Relaxed surfaces of SnGe7 (P-43m)

Miller indices refer to the conventional cell with roughly a = 5.9 Å. A slab's termination, or an adsorbate's site, needn't be the most stable one. Unless it was free, the lattice is the bulk crystal's, which may come from another functional.

A (100) slab (42 Ge and 6 Sn atoms), relaxed in r2SCAN with the first 24 atoms held:
48
Lattice="8.1948 0 0 0 8.1948 0 0 0 30.1666" pbc="T T F"
Ge 4.097 1.98 11.437
Ge 0 2.117 11.437
Ge 0 6.077 11.437
Ge 4.097 6.215 11.437
Sn 0 0 12.935
Ge 4.097 0 12.935
Ge 0 4.097 12.935
Sn 4.097 4.097 12.935
Ge 2.117 0 14.432
Ge 6.077 0 14.432
Ge 1.98 4.097 14.432
Ge 6.215 4.097 14.432
Ge 2.049 2.049 15.832
Ge 6.146 2.049 15.832
Ge 2.049 6.146 15.832
Ge 6.146 6.146 15.832
Ge 4.097 1.98 17.232
Ge 0 2.117 17.232
Ge 0 6.077 17.232
Ge 4.097 6.215 17.232
Sn 0 0 18.729
Ge 4.097 0 18.729
Ge 0 4.097 18.729
Sn 4.097 4.097 18.729
Sn 0 0.665 6.754
Sn 4.097 3.431 6.753
Ge 4.097 0.869 7.816
Ge 0 3.226 7.817
Ge 1.944 0.025 8.576
Ge 6.251 0.025 8.576
Ge 2.154 4.072 8.576
Ge 6.041 4.072 8.576
Ge 2.049 6.145 9.985
Ge 6.146 6.145 9.985
Ge 2.049 2.048 10.069
Ge 6.145 2.048 10.069
Ge 2.092 0.044 20.245
Ge 6.103 0.044 20.245
Ge 2.006 4.141 20.245
Ge 6.189 4.141 20.245
Ge 2.151 2.065 21.696
Ge 6.044 2.065 21.696
Ge 1.947 6.162 21.695
Ge 6.248 6.162 21.695
Ge 0 3.011 22.493
Ge 4.097 7.109 22.495
Ge 4.097 1.47 23.268
Ge 0 5.567 23.267

A (100) slab (42 Ge and 6 Sn atoms), relaxed in r2SCAN:
48
Lattice="5.7946 0 0 0 11.5893 0 0 0 31.6639" pbc="T T F"
Ge 2.964 9.113 7.169
Sn 4.662 11.244 7.713
Ge 1.874 3.82 8.292
Ge 1.248 10.253 8.661
Ge 3.851 1.957 8.772
Ge 3.905 7.649 8.929
Ge 0.095 2.925 9.94
Ge 2.867 5.602 9.895
Ge 0.035 8.63 10.081
Ge 2.773 11.588 10.119
Ge 4.384 4.303 11.386
Ge 1.564 7.193 11.398
Ge 4.225 10.033 11.449
Ge 1.434 1.549 11.507
Ge 2.936 2.927 12.908
Sn 0.027 5.774 12.945
Sn 5.759 11.55 12.933
Ge 2.882 8.621 12.952
Ge 4.271 1.48 14.419
Ge 1.533 4.286 14.438
Ge 4.314 7.257 14.445
Ge 1.46 10.034 14.424
Ge 0.016 2.863 15.803
Ge 2.868 11.557 15.804
Ge 2.927 5.763 15.86
Ge 5.778 8.657 15.861
Ge 1.481 1.462 17.219
Ge 4.335 4.239 17.24
Ge 1.524 7.274 17.245
Ge 4.262 10.08 17.226
Ge 2.912 2.826 18.712
Sn 0.035 5.756 18.731
Sn 5.768 11.568 18.719
Ge 2.859 8.722 18.756
Ge 1.57 4.239 20.215
Ge 4.361 7.344 20.157
Ge 4.231 1.398 20.266
Ge 1.411 10.098 20.278
Ge 3.022 5.793 21.545
Ge 5.76 2.836 21.583
Ge 5.7 8.719 21.724
Ge 2.927 11.397 21.769
Ge 1.89 1.854 22.735
Ge 1.943 7.752 22.892
Ge 4.547 4.459 23.003
Ge 3.921 9.614 23.372
Sn 1.132 5.449 23.951
Ge 2.83 3.318 24.495

A (311) slab (42 Ge and 6 Sn atoms), relaxed in r2SCAN with the first 20 atoms held:
48
Lattice="8.1948 0 0 4.0974 13.5896 0 0 0 24.7042" pbc="T T F"
Ge 4.097 1.318 10.634
Ge 6.215 8.009 10.576
Ge 10.175 8.009 10.576
Ge 8.195 1.194 10.693
Ge 2.049 1.853 11.93
Ge 6.146 1.853 11.93
Sn 4.097 8.648 11.93
Ge 8.195 8.648 11.93
Ge 2.117 4.303 12.323
Ge 6.077 4.303 12.323
Ge 8.195 11.077 12.44
Ge 4.097 11.202 12.381
Ge 4.097 4.942 13.677
Sn 8.195 4.942 13.677
Ge 6.146 11.736 13.677
Ge 10.244 11.736 13.677
Ge 1.98 0.597 14.07
Ge 6.215 0.597 14.07
Ge 8.195 7.495 14.129
Ge 4.097 7.371 14.187
Ge 4.266 7.573 7.2
Ge 8.5 7.794 8.09
Sn 7.606 2.581 8.259
Ge 6.208 8.902 8.299
Ge 10.66 9.031 8.336
Ge 10.517 11.646 8.319
Ge 8.29 5.258 8.848
Ge 4.153 5.408 8.79
Ge 4.988 3.073 8.961
Ge 6.155 11.227 9.249
Sn 8.471 12.252 10.005
Ge 4.023 12.244 10.108
Ge 2.124 5.573 10.226
Ge 6.241 5.558 10.222
Ge 8.193 0.962 15.495
Ge 6.135 8.131 15.454
Ge 10.229 8.219 15.468
Sn 4.106 0.855 15.558
Ge 4.074 3.551 15.941
Ge 6.024 10.662 15.917
Ge 10.442 10.719 15.942
Ge 8.327 3.512 15.99
Ge 8.215 11.724 16.298
Ge 6.182 4.577 16.589
Ge 3.02 6.448 16.864
Sn 4.155 12.23 17.281
Ge 2.145 4.224 17.395
Ge 5.5 6.748 17.471

A (111) slab (28 Ge and 4 Sn atoms), relaxed in r2SCAN with the first 16 atoms held:
32
Lattice="8.1948 0 0 4.0974 7.0969 0 0 0 25.181" pbc="T T F"
Ge 8.195 2.445 10.486
Ge 6.215 5.874 10.486
Ge 10.175 5.874 10.486
Ge 4.097 2.366 10.598
Sn 0 0 11.35
Ge 4.097 0 11.35
Ge 2.049 3.548 11.35
Ge 6.146 3.548 11.35
Ge 4.097 0.079 13.831
Ge 2.117 3.509 13.831
Ge 6.077 3.509 13.831
Ge 0 0 13.943
Ge 2.049 1.183 14.696
Ge 6.146 1.183 14.696
Ge 4.097 4.731 14.696
Sn 8.195 4.731 14.696
Ge 1.98 1.143 6.977
Ge 6.215 1.143 6.977
Ge 4.097 4.81 6.977
Ge 8.195 4.731 7.718
Sn 4.097 2.366 7.919
Ge 8.195 2.258 7.97
Ge 6.053 5.968 7.97
Ge 10.337 5.968 7.97
Ge 1.87 1.08 17.215
Ge 6.325 1.08 17.215
Ge 4.097 4.938 17.215
Ge 8.195 4.731 17.37
Sn 4.097 2.366 17.549
Ge 8.195 2.378 18.168
Ge 6.157 5.908 18.168
Ge 10.233 5.908 18.168

A (110) slab (21 Ge and 3 Sn atoms), relaxed in r2SCAN with the first 8 atoms held:
24
Lattice="5.7946 0 0 0 8.1948 0 0 0 24.5923" pbc="T T F"
Ge 1.497 4.097 11.237
Ge 2.897 2.049 11.306
Ge 2.897 6.146 11.306
Ge 1.497 0 11.375
Ge 0 0 13.355
Ge 4.297 1.98 13.355
Sn 0 4.097 13.355
Ge 4.297 6.215 13.355
Ge 1.438 0 6.748
Ge 1.164 4.097 7
Ge 2.45 2.064 7.701
Ge 2.45 6.13 7.701
Sn 0.106 0 9.127
Ge 5.791 4.097 9.245
Ge 4.316 2.113 9.267
Ge 4.316 6.082 9.267
Ge 1.498 0 15.364
Ge 2.954 2.012 15.433
Ge 2.954 6.183 15.433
Ge 1.594 4.097 15.478
Ge 5.43 4.097 16.899
Sn 5.363 0 17.099
Ge 4.063 2.211 17.708
Ge 4.063 5.984 17.708

A (210) slab (28 Ge and 4 Sn atoms), relaxed in r2SCAN with the first 14 atoms held:
32
Lattice="5.7946 0 0 0 12.9572 0 0 0 24.5588" pbc="T T F"
Sn 0 2.591 10.314
Ge 2.897 9.07 10.314
Ge 1.497 11.035 10.897
Ge 4.297 4.6 10.984
Ge 2.897 0 11.61
Ge 0 6.479 11.61
Ge 4.297 8.357 12.236
Ge 1.497 1.922 12.323
Ge 2.897 3.887 12.906
Sn 0 10.366 12.906
Ge 1.497 5.852 13.488
Ge 4.297 12.375 13.575
Ge 0 1.296 14.201
Ge 2.897 7.774 14.201
Ge 1.891 11.801 7.192
Ge 1.467 3.311 8.018
Ge 2.463 1.03 8.249
Ge 3.888 10.091 8.213
Sn 4.733 7.484 8.27
Ge 0.05 11.538 8.945
Ge 2.921 5.321 9.029
Ge 4.393 0.506 9.646
Ge 1.331 7.171 9.654
Ge 4.121 3.099 14.905
Ge 1.704 9.784 14.948
Sn 0.038 5.061 15.611
Ge 3.022 11.822 15.597
Ge 1.851 2.693 16.116
Ge 5.45 9.507 16.192
Ge 1.053 0.302 16.272
Ge 4.204 7.33 16.399
Ge 4.897 11.659 17.326

A (211) slab (70 Ge and 10 Sn atoms), relaxed in r2SCAN with the first 24 atoms held:
80
Lattice="10.0366 0 0 0 16.3897 0 0 0 26.1082" pbc="T T F"
Sn 6.691 0 11.871
Ge 9.284 0 11.871
Ge 6.691 4.097 11.871
Sn 6.691 8.195 11.871
Ge 9.284 8.195 11.871
Ge 6.691 12.292 11.871
Ge 9.172 4.097 11.951
Ge 9.172 12.292 11.951
Ge 2.481 1.98 13.014
Ge 2.481 6.215 13.014
Ge 2.481 10.175 13.014
Ge 2.481 14.41 13.014
Ge 0 2.049 13.054
Ge 0 6.146 13.054
Ge 0 10.244 13.054
Ge 0 14.341 13.054
Ge 3.346 0 14.237
Sn 3.346 4.097 14.237
Ge 5.939 4.097 14.237
Ge 3.346 8.195 14.237
Sn 3.346 12.292 14.237
Ge 5.939 12.292 14.237
Ge 5.827 0 14.316
Ge 5.827 8.195 14.316
Sn 3.295 9.306 7.015
Ge 4.841 4.036 7.415
Ge 4.734 12.112 7.427
Ge 8.947 1.887 7.786
Ge 5.488 8.143 7.787
Ge 8.989 10.107 7.815
Ge 5.011 0.057 8.246
Ge 6.383 2.155 8.34
Ge 6.412 5.919 8.331
Ge 6.193 14.203 8.279
Ge 6.447 10.347 8.407
Ge 8.854 6.163 8.834
Ge 8.696 14.377 8.766
Sn 0.033 3.863 9.315
Ge 2.804 4.097 9.308
Sn 10.013 12.112 9.318
Ge 2.756 12.29 9.326
Ge 9.885 0.122 9.382
Ge 9.897 8.352 9.432
Ge 2.661 0.012 9.485
Ge 2.488 8.28 9.481
Ge 3.289 2.101 10.72
Ge 5.744 2.12 10.734
Ge 5.736 6.077 10.729
Ge 3.254 6.16 10.656
Ge 3.275 10.311 10.728
Ge 5.74 10.317 10.749
Ge 3.277 14.298 10.699
Ge 5.749 14.25 10.736
Ge 6.733 10.256 15.342
Ge 6.73 14.33 15.349
Ge 9.297 2.044 15.409
Ge 6.809 2.109 15.371
Ge 6.809 6.087 15.377
Ge 9.297 6.16 15.408
Ge 9.218 10.268 15.361
Ge 9.221 14.322 15.361
Ge 0.428 4.104 16.13
Ge 2.569 0.066 16.711
Ge 2.572 8.133 16.709
Ge 9.752 12.295 16.687
Ge 2.394 12.295 16.83
Ge 2.767 4.109 16.889
Sn 9.812 8.251 16.955
Sn 9.808 16.339 16.954
Ge 3.729 10.247 17.337
Ge 3.729 14.343 17.333
Ge 5.843 1.378 17.473
Ge 5.839 6.818 17.471
Ge 6.188 10.257 17.767
Ge 6.186 14.342 17.772
Ge 3.495 1.945 18.118
Ge 3.487 6.263 18.141
Ge 7.433 0.002 18.739
Ge 7.427 8.203 18.729
Sn 7.754 12.296 18.822
